Relaxed surfaces of HfW2O8 (C2/c)

Miller indices refer to the conventional cell with roughly a = 10.3 Å, b = 5.3 Å, c = 13.3 Å, beta = 98.0°. A slab's termination, or an adsorbate's site, needn't be the most stable one. Unless it was free, the lattice is the bulk crystal's, which may come from another functional.

A (001) slab (2 Hf, 16 O and 4 W atoms), relaxed in r2SCAN:
22
Lattice="5.2282 0 0 -2.6141 5.0984 0 0 0 28.3401" pbc="T T F"
O 0.355 3.103 7.57
W -0.168 3.246 9.179
O -1.52 4.432 9.289
O -0.647 1.619 9.839
O 1.145 3.93 10.184
Hf 0.032 0.019 10.922
O 1.598 1.181 11.648
O 3.201 3.425 11.985
O 4.062 0.515 12.528
W 2.854 1.839 12.767
O -0.69 2.553 14.08
O 1.924 1.863 14.26
W 0.24 2.576 15.573
O 1.448 3.9 15.812
O 0.587 0.99 16.355
O -1.016 3.235 16.692
Hf 2.646 4.396 17.418
O 3.759 0.486 18.156
O 1.968 2.797 18.501
O -1.52 5.082 19.051
W 2.446 1.169 19.161
O 2.969 1.313 20.77
